Relaxed surfaces of VN10Sr4Ti4Ca (P21/m)

Miller indices refer to the conventional cell with roughly a = 3.8 Å, b = 3.9 Å, c = 38.0 Å, beta = 90.6°. A slab's termination, or an adsorbate's site, needn't be the most stable one. Unless it was free, the lattice is the bulk crystal's, which may come from another functional.

A (001) slab (4 Ca, 40 N, 16 Sr, 16 Ti and 4 V atoms), relaxed in r2SCAN with the first 56 atoms held:
80
Lattice="3.8743 0 0 0 7.6642 0 0 0 50.9749" pbc="T T F"
N 0.969 0.687 12.855
Sr 2.906 2.603 12.869
N 0.969 4.519 12.855
Sr 2.906 6.435 12.869
Ca 0.969 0.652 15.301
Ca 0.969 4.484 15.301
N 2.906 2.704 15.384
N 2.906 6.536 15.384
V 2.906 2.726 17.117
V 2.906 6.559 17.117
N 0.969 2.961 17.66
N 0.969 6.793 17.66
N 2.906 0.871 17.849
N 2.906 4.703 17.849
V 0.969 1.106 18.392
V 0.969 4.938 18.392
N 0.969 1.128 20.125
N 0.969 4.96 20.125
Ca 2.906 3.18 20.208
Ca 2.906 7.012 20.208
Sr 0.969 1.229 22.64
Sr 0.969 5.061 22.64
N 2.906 3.145 22.654
N 2.906 6.977 22.654
Ti 2.906 3.146 24.498
Ti 2.906 6.978 24.498
N 0.969 3.147 25.133
N 0.969 6.979 25.133
N 2.906 1.23 25.184
N 2.906 5.062 25.184
Ti 0.969 1.23 25.846
Ti 0.969 5.062 25.846
N 0.969 1.23 27.671
N 0.969 5.062 27.671
Sr 2.906 3.146 27.809
Sr 2.906 6.978 27.809
Sr 0.969 1.23 30.303
Sr 0.969 5.062 30.303
N 2.906 3.146 30.413
N 2.906 6.978 30.413
Ti 2.906 3.146 32.244
Ti 2.906 6.978 32.244
N 2.906 1.229 32.94
N 0.969 3.145 32.889
N 2.906 5.062 32.94
N 0.969 6.978 32.889
Ti 0.969 1.229 33.59
Ti 0.969 5.062 33.59
N 0.969 1.229 35.418
N 0.969 5.061 35.418
Sr 2.906 3.145 35.542
Sr 2.906 6.977 35.542
Sr 0.969 1.229 38.036
Sr 0.969 5.061 38.036
N 2.906 3.145 38.159
N 2.906 6.977 38.159
Sr 0.969 0.688 7.684
Sr 0.969 4.52 7.684
N 2.906 2.604 7.846
N 2.906 6.436 7.846
Ti 2.906 2.601 9.663
Ti 2.906 6.434 9.663
N 0.969 2.602 10.322
N 0.969 6.434 10.322
N 2.906 0.685 10.376
N 2.906 4.517 10.376
Ti 0.969 0.686 11.013
Ti 0.969 4.518 11.013
Ti 2.906 3.145 39.988
Ti 2.906 6.977 39.988
N 0.969 3.145 40.635
N 0.969 6.977 40.635
N 2.906 1.229 40.69
N 2.906 5.061 40.69
Ti 0.969 1.229 41.337
Ti 0.969 5.061 41.337
N 0.969 1.229 43.155
N 0.969 5.061 43.155
Sr 2.906 3.146 43.3
Sr 2.906 6.978 43.3

A (001) slab (4 Ca, 40 N, 16 Sr, 16 Ti and 4 V atoms), relaxed in r2SCAN:
80
Lattice="3.8743 0 0 0 7.6642 0 0 0 50.9743" pbc="T T F"
Sr 0.969 0.718 7.674
Sr 0.969 4.551 7.674
N 2.906 2.634 7.819
N 2.906 6.466 7.819
Ti 2.906 2.634 9.637
Ti 2.906 6.466 9.637
N 2.906 0.718 10.341
N 0.969 2.634 10.287
N 2.906 4.55 10.341
N 0.969 6.466 10.287
Ti 0.969 0.717 10.985
Ti 0.969 4.549 10.985
N 0.969 0.716 12.817
N 0.969 4.548 12.817
Sr 2.906 2.632 12.923
Sr 2.906 6.464 12.923
Sr 0.969 0.713 15.42
Sr 0.969 4.546 15.42
N 2.906 2.629 15.561
N 2.906 6.461 15.561
Ti 2.906 2.628 17.386
Ti 2.906 6.46 17.386
N 0.969 2.628 18.049
N 0.969 6.46 18.049
N 2.906 0.711 18.099
N 2.906 4.544 18.099
Ti 0.969 0.711 18.736
Ti 0.969 4.543 18.736
N 0.969 0.711 20.58
Sr 2.906 2.626 20.596
N 0.969 4.543 20.58
Sr 2.906 6.458 20.596
Ca 0.969 0.674 23.03
Ca 0.969 4.506 23.03
N 2.906 2.718 23.113
N 2.906 6.55 23.113
V 2.906 2.734 24.847
V 2.906 6.567 24.847
N 0.969 2.957 25.399
N 0.969 6.789 25.399
N 2.906 0.875 25.575
N 2.906 4.707 25.575
V 0.969 1.098 26.128
V 0.969 4.93 26.128
N 0.969 1.114 27.862
Ca 2.906 3.158 27.944
N 0.969 4.946 27.862
Ca 2.906 6.99 27.944
Sr 0.969 1.206 30.379
N 2.906 3.121 30.394
Sr 0.969 5.038 30.379
N 2.906 6.953 30.394
Ti 2.906 3.121 32.238
Ti 2.906 6.953 32.238
N 2.906 1.205 32.925
N 0.969 3.121 32.875
N 2.906 5.037 32.925
N 0.969 6.953 32.875
Ti 0.969 1.204 33.589
Ti 0.969 5.036 33.589
N 0.969 1.203 35.414
N 0.969 5.035 35.414
Sr 2.906 3.119 35.555
Sr 2.906 6.951 35.555
Sr 0.969 1.2 38.051
Sr 0.969 5.033 38.051
N 2.906 3.116 38.157
N 2.906 6.948 38.157
Ti 2.906 3.115 39.989
Ti 2.906 6.947 39.989
N 0.969 3.114 40.633
N 0.969 6.946 40.633
N 2.906 1.199 40.687
N 2.906 5.031 40.687
Ti 0.969 1.198 41.337
Ti 0.969 5.03 41.337
N 0.969 1.198 43.155
N 0.969 5.03 43.155
Sr 2.906 3.114 43.301
Sr 2.906 6.946 43.301
